Relaxed structures from a DFT study of Si on Al's site at the threading screw (c-type) dislocation in AlN (P63mc)

They can include metastable forms and reference structures, such as a clean host or a free molecule. Learned potentials proposed many of the starting structures, and made any amorphous part.

The defect in the dipole's cell (Al335N336Si, charge -1), relaxed in r2SCAN:
672
Lattice="17.0646 -18.8737 2.4891 20.2065 18.8737 -2.4891 0 0 9.9566" pbc="T T T"
N 26.65 11.666 -1.414
N 15.855 14.346 -1.352
N 17.38 11.683 -1.342
N 20.464 11.695 -1.213
N 23.559 11.686 -1.235
N 18.927 14.407 -1.13
N 22.021 14.399 -1.066
Al 14.231 9.908 -1.022
Al 26.678 9.862 -0.864
Al 15.796 7.235 -0.816
Al 17.35 9.899 -0.767
Al 15.8 12.565 -0.842
N 20.485 17.108 -0.835
Al 25.121 7.177 -0.718
Al 20.452 9.894 -0.652
Al 23.565 9.882 -0.682
Al 25.126 12.568 -0.676
Al 18.894 7.2 -0.635
Al 22.003 7.194 -0.602
Al 18.903 12.594 -0.64
Al 22.014 12.583 -0.582
Al 17.354 15.289 -0.561
Al 17.337 4.512 -0.539
Al 23.561 4.497 -0.481
Al 20.442 4.504 -0.44
Al 20.464 15.282 -0.419
Al 18.887 1.814 -0.204
Al 21.995 1.812 -0.178
N 31.336 1.901 -0.121
N 4.933 4.512 -0.121
Al 1.831 0.888 0.055
Al 4.918 0.882 0.073
Al 36.006 0.897 0.067
Al 32.869 0.951 0.138
N 7.99 4.623 0.092
Al 14.109 -0.925 0.21
Al 23.517 -0.878 0.164
Al 7.953 0.926 0.245
N 9.341 2.083 0.175
N 32.855 4.525 0.15
N 27.997 -2.019 0.283
Al 26.576 -0.908 0.382
N 9.601 7.218 0.405
Al 15.762 -3.584 0.504
Al 6.467 3.598 0.471
N 11.069 -4.518 0.603
Al 25.078 -3.581 0.569
N 11.161 4.517 0.591
N 11.156 9.903 0.55
N 29.801 -4.475 0.667
Al 11.065 1.499 0.677
N 29.697 4.445 0.691
Al 12.663 -3.54 0.829
Al 29.74 -1.413 0.792
Al 31.338 3.513 0.848
Al 7.985 6.357 0.806
N 12.71 7.218 0.765
Al 26.606 -6.321 0.911
Al 9.454 3.78 0.882
N 28.196 7.161 0.898
N 14.259 9.912 0.879
Al 28.094 -3.725 0.98
N 12.869 1.971 1.044
N 26.642 9.857 1.036
N 7.986 -4.501 1.055
N 31.568 -1.91 1.054
N 14.275 4.564 1.107
N 15.813 7.222 1.084
N 17.361 9.911 1.132
N 15.81 12.614 1.053
Al 11.132 -6.303 1.18
N 9.571 -1.747 1.22
N 26.653 4.436 1.202
Al 11.12 6.317 1.171
N 25.094 7.163 1.18
N 20.452 9.899 1.249
N 23.55 9.885 1.219
N 25.101 12.585 1.226
Al 9.577 -9.014 1.322
Al 29.746 -6.268 1.272
N 4.913 -4.486 1.34
Al 29.779 6.218 1.285
N 18.895 7.191 1.265
N 21.991 7.185 1.299
Al 12.674 9.015 1.321
N 18.91 12.615 1.26
N 22.007 12.599 1.318
N 17.358 15.327 1.332
N 28.214 1.616 1.37
N 17.334 4.482 1.36
N 23.532 4.475 1.419
Al 9.57 -3.63 1.51
N 6.445 -1.784 1.52
N 20.429 4.48 1.461
Al 28.228 8.949 1.476
Al 14.223 11.71 1.466
N 20.461 15.308 1.48
Al 8.022 -6.317 1.553
Al 31.347 -3.629 1.605
N 3.373 -1.775 1.649
N 34.459 -1.746 1.561
N 15.755 1.753 1.596
N 25.062 1.768 1.627
Al 12.699 3.69 1.565
Al 14.233 6.356 1.583
Al 15.785 9.022 1.623
N 18.861 1.774 1.695
N 21.966 1.776 1.72
Al 28.214 3.479 1.652
Al 26.676 6.259 1.669
Al 25.112 8.965 1.732
Al 26.658 11.633 1.668
Al 17.337 11.707 1.736
Al 15.763 14.416 1.701
Al 17.327 6.307 1.825
Al 18.89 9 1.804
Al 21.999 8.991 1.844
Al 23.56 11.676 1.841
Al 6.478 -3.619 1.911
Al 15.762 3.613 1.929
Al 20.437 6.3 1.931
Al 23.549 6.291 1.888
Al 20.446 11.695 1.863
Al 18.883 14.401 1.946
N 17.29 -0.928 2.009
N 20.41 -0.92 2.012
N 1.845 0.927 1.956
N 4.928 0.928 1.979
N 36.047 0.943 1.963
N 33.02 0.979 2.011
Al 25.094 3.596 2.016
Al 22.006 14.38 2.01
Al 3.369 -3.604 2.061
N 14.084 -0.977 2.13
N 23.517 -0.927 2.066
N 7.96 0.935 2.109
Al 18.87 3.607 2.098
Al 21.981 3.605 2.125
Al 7.895 -0.893 2.218
Al 32.852 -0.886 2.16
Al 10.679 -0.726 2.201
Al 14.122 0.949 2.2
Al 20.444 17.079 2.235
N 18.894 -14.367 2.305
N 18.863 -3.609 2.278
N 21.976 -3.607 2.308
Al 1.821 -0.906 2.345
Al 4.909 -0.914 2.321
N 26.581 -0.925 2.257
Al 35.988 -0.893 2.315
Al 26.586 0.913 2.318
N 15.778 -14.36 2.382
N 15.745 -3.621 2.4
Al 17.3 0.913 2.356
Al 20.412 0.914 2.399
Al 23.518 0.913 2.404
N 10.978 0.991 2.435
N 6.488 3.622 2.377
N 17.331 -11.681 2.497
N 20.439 -11.672 2.476
N 18.879 -8.984 2.519
N 17.316 -6.299 2.498
N 20.427 -6.29 2.453
N 25.088 -3.612 2.473
Al 29.534 0.733 2.498
N 23.531 -11.64 2.603
N 15.77 -9.002 2.627
N 21.984 -8.971 2.559
N 23.54 -6.295 2.557
N 29.68 -1.133 2.618
N 14.211 -11.675 2.671
N 25.099 -8.989 2.743
N 14.204 -6.349 2.694
N 12.635 -3.691 2.735
Al 15.732 -1.77 2.741
Al 18.858 -1.779 2.687
Al 21.967 -1.777 2.72
Al 3.381 1.785 2.653
Al 34.511 1.793 2.709
N 9.56 3.699 2.74
N 31.352 3.716 2.74
N 8.031 6.332 2.707
Al 17.34 -15.289 2.836
Al 20.439 -15.293 2.834
N 26.639 -6.324 2.808
N 28.165 -3.708 2.836
Al 6.451 1.786 2.764
N 12.639 -9.009 2.882
Al 20.422 -4.474 2.934
Al 25.059 -1.774 2.868
Al 14.234 -15.289 2.973
Al 18.888 -12.593 3.016
N 11.07 -11.707 2.991
Al 17.322 -4.48 2.979
Al 23.524 -4.475 3.032
Al 9.5 1.853 3.039
Al 31.519 1.868 2.985
Al 4.923 4.489 2.955
Al 15.787 -12.593 3.108
Al 21.98 -12.583 3.072
Al 17.339 -9.897 3.137
Al 20.432 -9.883 3.107
Al 18.881 -7.182 3.078
Al 21.974 -7.171 3.112
N 11.084 -6.319 3.081
N 11.161 6.288 3.072
Al 23.517 -9.864 3.228
N 9.535 -9.011 3.221
Al 15.79 -7.21 3.195
N 29.777 -6.271 3.172
Al 14.238 -4.549 3.182
Al 28.127 -1.851 3.192
Al 7.985 4.529 3.224
Al 32.926 4.531 3.209
N 29.718 6.223 3.19
N 12.711 8.986 3.222
Al 14.234 -9.9 3.316
Al 25.067 -7.192 3.296
Al 26.595 -4.518 3.322
Al 12.724 -1.969 3.325
Al 12.683 -12.599 3.355
N 9.429 -3.736 3.38
N 28.194 8.952 3.378
N 14.265 11.692 3.365
Al 26.635 -9.864 3.481
Al 12.677 -7.222 3.477
N 7.962 -6.345 3.454
N 31.303 -3.527 3.497
N 12.666 3.527 3.463
N 14.247 6.282 3.478
Al 9.569 7.205 3.476
N 15.807 8.991 3.521
Al 11.12 -9.929 3.62
Al 28.186 -7.171 3.593
N 28.026 3.484 3.586
N 26.618 6.275 3.571
N 25.087 8.974 3.632
Al 11.126 9.905 3.631
N 17.365 11.698 3.633
N 26.641 11.65 3.57
N 15.83 14.412 3.586
Al 11.101 -4.532 3.668
Al 29.766 4.406 3.745
Al 11.075 4.508 3.689
N 17.341 6.279 3.724
N 18.901 8.988 3.703
N 21.994 8.991 3.745
N 23.555 11.691 3.742
Al 9.569 -7.232 3.839
Al 29.703 -4.474 3.761
N 6.438 -3.585 3.821
N 10.966 -1.377 3.802
N 15.775 3.568 3.819
N 20.434 6.284 3.831
N 23.522 6.29 3.789
N 20.458 11.699 3.764
N 18.914 14.411 3.848
N 25.015 3.599 3.922
Al 12.663 7.207 3.855
N 22.019 14.403 3.912
N 3.351 -3.576 3.961
N 18.866 3.58 3.996
N 21.953 3.583 4.025
Al 28.223 7.158 3.97
Al 14.227 9.906 3.958
Al 31.049 -1.689 4.139
N 7.915 -0.874 4.066
N 32.774 -0.835 4.067
N 14.109 0.866 4.115
Al 26.67 9.854 4.118
Al 15.786 12.606 4.113
N 20.481 17.11 4.137
Al 7.972 -4.609 4.17
Al 9.292 -2.068 4.202
N 1.808 -0.876 4.245
N 4.895 -0.879 4.221
N 35.962 -0.861 4.21
N 17.286 0.878 4.248
N 28.999 0.861 4.207
N 26.367 0.953 4.184
Al 14.19 4.497 4.16
Al 15.771 7.207 4.161
Al 17.336 9.903 4.206
N 20.384 0.882 4.296
N 23.437 0.877 4.302
Al 12.44 1.768 4.271
Al 26.594 4.535 4.296
Al 18.876 7.202 4.34
Al 25.099 7.194 4.256
Al 20.444 9.898 4.326
Al 23.558 9.888 4.295
Al 18.896 12.597 4.337
Al 25.125 12.571 4.302
Al 4.907 -4.511 4.418
Al 17.299 4.505 4.436
Al 21.985 7.205 4.377
Al 22.01 12.586 4.395
Al 17.343 15.293 4.414
Si 27.752 1.888 4.49
Al 20.41 4.509 4.538
Al 23.504 4.524 4.502
N 15.794 -1.827 4.637
N 18.877 -1.81 4.586
N 21.982 -1.808 4.62
Al 34.343 -1.771 4.586
N 3.403 1.812 4.553
Al 15.689 1.807 4.614
N 34.456 1.842 4.609
Al 20.462 15.283 4.555
N 20.45 -15.258 4.735
N 17.35 -15.249 4.738
Al 3.354 -1.809 4.733
Al 6.441 -1.815 4.657
N 6.537 1.81 4.666
N 20.433 -4.495 4.835
N 25.101 -1.804 4.768
Al 18.832 1.814 4.765
Al 21.92 1.816 4.801
Al 24.923 1.861 4.776
N 14.247 -15.229 4.872
N 18.894 -12.569 4.916
N 17.326 -4.507 4.878
N 23.551 -4.497 4.935
N 9.719 1.859 4.897
N 4.956 4.503 4.858
N 15.782 -12.559 5.007
N 21.998 -12.566 4.974
N 17.338 -9.89 5.037
N 20.442 -9.877 5.008
N 18.885 -7.191 4.978
N 21.993 -7.182 5.013
N 28.216 -1.928 5.042
Al 1.836 0.888 5.036
Al 35.998 0.895 5.046
N 31.418 2.03 4.953
Al 17.366 -17.082 5.138
N 23.545 -9.871 5.128
N 15.789 -7.229 5.094
N 14.262 -4.625 5.078
Al 17.334 -0.881 5.082
Al 20.424 -0.881 5.09
Al 4.951 0.879 5.063
Al 32.888 0.96 5.139
N 8.07 4.52 5.114
N 32.912 4.592 5.108
N 12.671 -12.533 5.247
N 14.217 -9.878 5.214
N 25.101 -7.204 5.194
N 26.652 -4.539 5.215
N 12.909 -2.086 5.16
Al 14.296 -0.929 5.236
Al 23.527 -0.873 5.152
Al 8.145 0.921 5.173
Al 26.715 -0.947 5.309
Al 18.898 -14.388 5.385
N 26.67 -9.879 5.38
N 12.647 -7.225 5.38
Al 18.881 -3.577 5.357
Al 21.983 -3.574 5.385
N 9.616 7.206 5.374
Al 15.804 -14.382 5.459
N 11.086 -9.922 5.522
N 28.232 -7.192 5.494
Al 20.433 -6.273 5.532
Al 15.784 -3.601 5.466
Al 6.491 3.582 5.467
N 11.159 9.898 5.531
Al 17.347 -11.692 5.576
Al 20.438 -11.682 5.555
Al 18.889 -8.983 5.597
Al 21.981 -8.97 5.64
Al 17.339 -6.288 5.573
Al 23.535 -6.272 5.638
N 11.089 -4.522 5.568
Al 25.089 -3.575 5.558
N 11.182 4.511 5.583
N 29.702 4.474 5.636
Al 14.247 -11.678 5.746
Al 23.521 -11.665 5.692
Al 15.8 -9.007 5.707
N 9.539 -7.225 5.74
N 29.798 -4.494 5.66
Al 11.181 -1.507 5.655
Al 29.78 1.462 5.671
Al 25.081 -8.981 5.824
Al 14.264 -6.363 5.786
Al 9.588 3.532 5.803
Al 31.433 3.696 5.833
Al 8.026 6.301 5.778
N 12.706 7.204 5.752
Al 26.631 -6.295 5.885
Al 12.795 -3.785 5.865
Al 28.179 -3.557 5.905
N 28.189 7.187 5.87
N 14.261 9.899 5.857
Al 12.674 -9.021 5.958
N 9.378 -1.976 6.015
N 14.261 4.494 6.043
N 26.649 9.885 6.018
N 15.844 12.568 6.016
Al 11.118 -11.73 6.066
Al 11.129 -6.324 6.146
N 7.972 -4.568 6.075
N 15.805 7.2 6.057
N 17.366 9.89 6.106
N 31.301 -1.688 6.175
N 12.675 1.739 6.212
N 27.837 2.021 6.18
N 26.577 4.57 6.19
Al 11.118 6.296 6.161
Al 29.783 6.26 6.248
N 18.895 7.188 6.242
N 25.073 7.209 6.158
N 20.454 9.898 6.227
N 23.547 9.901 6.196
N 18.922 12.605 6.239
N 25.113 12.598 6.202
Al 9.575 -9.023 6.297
Al 29.74 -6.264 6.261
N 4.91 -4.48 6.318
N 17.331 4.485 6.339
N 21.987 7.191 6.278
Al 12.676 9.004 6.3
N 22.015 12.602 6.296
N 17.394 15.314 6.324
N 20.426 4.482 6.439
N 23.517 4.484 6.402
Al 14.239 11.695 6.435
Al 9.548 -3.696 6.537
Al 31.302 -3.56 6.506
N 34.455 -1.752 6.491
N 15.802 1.781 6.519
Al 12.678 3.623 6.497
Al 14.227 6.311 6.536
Al 28.233 8.973 6.455
N 20.485 15.306 6.455
Al 8.016 -6.359 6.555
N 3.382 -1.77 6.634
N 6.49 -1.754 6.553
Al 15.785 9.005 6.596
Al 26.682 11.671 6.647
N 18.87 1.778 6.667
N 21.956 1.778 6.703
N 25.024 1.772 6.665
Al 28.159 3.707 6.659
Al 26.65 6.343 6.673
Al 25.109 8.998 6.715
Al 17.358 11.677 6.713
Al 15.841 14.323 6.699
Al 17.328 6.306 6.803
Al 18.895 8.993 6.781
Al 22.002 8.995 6.823
Al 20.458 11.691 6.842
Al 23.569 11.688 6.82
Al 6.483 -3.614 6.89
N 1.846 0.927 6.934
N 36.013 0.941 6.944
Al 15.768 3.617 6.907
Al 20.437 6.3 6.91
Al 23.547 6.303 6.87
Al 18.918 14.387 6.926
N 17.353 -17.053 7.037
Al 3.371 -3.601 7.042
N 17.331 -0.927 6.988
N 20.43 -0.919 6.992
N 23.542 -0.922 7.05
N 4.964 0.929 6.958
N 32.934 0.998 7.012
Al 25.093 3.622 7.005
Al 22.027 14.381 6.988
N 14.29 -0.941 7.102
Al 32.978 -0.842 7.145
N 8.169 0.974 7.092
Al 18.873 3.609 7.073
Al 21.979 3.607 7.107
Al 8.121 -0.951 7.163
N 26.729 -0.942 7.214
Al 30.168 -0.709 7.187
Al 11.576 0.708 7.19
Al 14.355 0.886 7.213
Al 20.493 17.073 7.221
N 18.905 -14.369 7.285
N 18.877 -3.61 7.258
N 21.989 -3.608 7.286
Al 1.828 -0.906 7.323
Al 4.943 -0.912 7.304
Al 35.997 -0.897 7.291
Al 17.335 0.915 7.331
Al 26.651 0.961 7.299
N 15.793 -14.355 7.359
N 20.435 -6.293 7.432
N 15.767 -3.624 7.372
N 11.267 -1.008 7.421
Al 20.419 0.914 7.382
Al 23.511 0.916 7.401
N 29.904 1.024 7.419
N 6.508 3.619 7.362
N 17.339 -11.679 7.476
N 20.45 -11.677 7.456
N 18.886 -8.987 7.498
N 21.995 -8.98 7.539
N 17.325 -6.302 7.475
N 23.55 -6.292 7.538
N 25.107 -3.604 7.456
N 14.228 -11.653 7.647
N 23.556 -11.67 7.588
N 15.778 -8.995 7.607
Al 3.395 1.784 7.625
N 25.107 -8.993 7.721
N 14.221 -6.335 7.687
N 12.691 -3.706 7.724
Al 18.882 -1.78 7.67
Al 21.985 -1.778 7.696
Al 6.52 1.768 7.698
Al 34.471 1.801 7.703
N 9.617 3.684 7.709
N 31.343 3.704 7.697
N 8.044 6.343 7.669
Al 17.349 -15.288 7.817
Al 20.452 -15.293 7.813
N 26.658 -6.324 7.777
N 28.224 -3.66 7.814
Al 15.802 -1.788 7.763
Al 25.113 -1.755 7.807
Al 14.252 -15.274 7.948
N 12.644 -8.999 7.859
Al 20.433 -4.476 7.913
Al 4.931 4.481 7.937
Al 18.895 -12.593 7.996
N 11.083 -11.69 7.969
N 11.089 -6.293 8.047
Al 17.335 -4.486 7.954
Al 23.537 -4.47 8.013
Al 12.751 -1.861 8.028
Al 31.404 1.859 8.016
Al 15.795 -12.587 8.086
Al 21.992 -12.592 8.055
Al 17.344 -9.895 8.118
Al 20.438 -9.886 8.086
Al 18.887 -7.184 8.057
Al 21.984 -7.175 8.09
N 11.165 6.311 8.062
Al 23.531 -9.881 8.205
N 9.54 -8.989 8.199
Al 15.8 -7.206 8.182
N 29.785 -6.28 8.163
Al 14.267 -4.533 8.209
Al 8.013 4.543 8.153
Al 32.917 4.507 8.215
N 29.739 6.247 8.153
N 12.713 8.999 8.199
Al 12.71 -12.556 8.341
Al 14.242 -9.885 8.297
Al 25.078 -7.191 8.268
Al 26.625 -4.518 8.258
Al 9.529 1.963 8.298
N 14.271 11.69 8.337
N 31.449 -3.676 8.392
N 9.582 -3.535 8.435
Al 28.152 -1.925 8.398
N 12.821 3.729 8.366
N 14.288 6.337 8.437
N 28.199 8.956 8.356
Al 26.639 -9.876 8.457
Al 12.682 -7.21 8.45
N 8.003 -6.286 8.45
N 28.213 3.508 8.547
Al 9.571 7.211 8.459
N 15.819 9.006 8.497
Al 11.125 -9.91 8.599
Al 28.193 -7.175 8.577
Al 11.148 4.525 8.649
N 26.647 6.26 8.572
N 25.097 8.97 8.614
Al 11.125 9.905 8.608
Al 11.173 -4.514 8.666
Al 29.783 -4.474 8.721
Al 29.827 4.451 8.745
N 17.356 6.286 8.706
N 18.912 8.983 8.683
N 22.003 8.984 8.723
Al 9.587 -7.21 8.829
N 6.471 -3.57 8.781
N 29.91 -1.314 8.832
N 11.286 1.366 8.785
N 15.811 3.581 8.817
N 20.449 6.279 8.81
N 23.543 6.275 8.768
Al 12.68 7.222 8.821
N 3.375 -3.575 8.941
N 25.097 3.577 8.896
N 33.011 -0.829 9.001
N 18.897 3.579 8.973
N 21.991 3.579 9.005
Al 28.242 7.161 8.957
Al 8.055 -4.5 9.129
N 8.135 -0.869 9.077
N 14.337 0.867 9.06
Al 31.597 -1.986 9.197
Al 9.8 -1.773 9.234
N 1.847 -0.877 9.222
N 4.957 -0.878 9.197
N 36.034 -0.865 9.189
N 17.354 0.88 9.231
N 26.713 0.884 9.196
Al 12.957 2.061 9.189
Al 14.275 4.604 9.16
N 20.437 0.884 9.28
N 23.545 0.882 9.291
Al 26.706 4.466 9.261
Al 4.941 -4.499 9.393
Al 28.381 1.743 9.394
N 3.383 1.816 9.523
Al 6.552 -1.808 9.572
N 18.857 -1.807 9.57
N 21.972 -1.807 9.595
Al 34.468 -1.785 9.622
N 6.46 1.826 9.594
N 34.464 1.84 9.587
N 17.346 -15.251 9.715
N 20.457 -15.259 9.712
Al 3.4 -1.808 9.704
N 15.72 -1.811 9.664
N 25.073 -1.81 9.707
Al 15.805 1.813 9.658
Al 25.143 1.809 9.689
N 14.237 -15.229 9.844
N 20.424 -4.493 9.813
N 18.893 -12.57 9.895
N 17.303 -4.499 9.857
N 23.539 -4.498 9.913
N 12.541 -1.865 9.886
N 15.78 -12.561 9.985
N 22.001 -12.572 9.954
N 17.33 -9.882 10.017
N 20.439 -9.878 9.986
N 18.875 -7.187 9.957
N 21.986 -7.183 9.99
Al 17.354 -17.084 10.113
N 23.541 -9.874 10.102
N 15.765 -7.2 10.079
N 14.186 -4.524 10.1
Al 17.302 -0.879 10.071
Al 20.416 -0.881 10.069
N 12.672 -12.547 10.236
N 14.213 -9.877 10.195
N 25.088 -7.215 10.166
N 26.614 -4.586 10.153
N 12.636 -7.212 10.349
Al 18.868 -3.576 10.335
Al 15.797 -14.385 10.438
Al 18.898 -14.391 10.362
N 26.669 -9.876 10.359
Al 21.974 -3.574 10.364
Al 20.438 -11.685 10.532
N 11.09 -9.91 10.498
N 28.226 -7.188 10.479
Al 20.427 -6.272 10.51
Al 17.343 -11.689 10.554
Al 18.884 -8.98 10.575
Al 21.978 -8.971 10.615
Al 17.328 -6.28 10.556
Al 23.527 -6.275 10.613
Al 14.246 -11.681 10.731
Al 23.525 -11.667 10.661
Al 15.788 -8.992 10.686
N 9.543 -7.213 10.727
Al 25.074 -8.988 10.8
Al 14.225 -6.307 10.758
Al 12.675 -9.006 10.937
Al 11.128 -11.714 11.046
N 17.355 -17.051 12.009
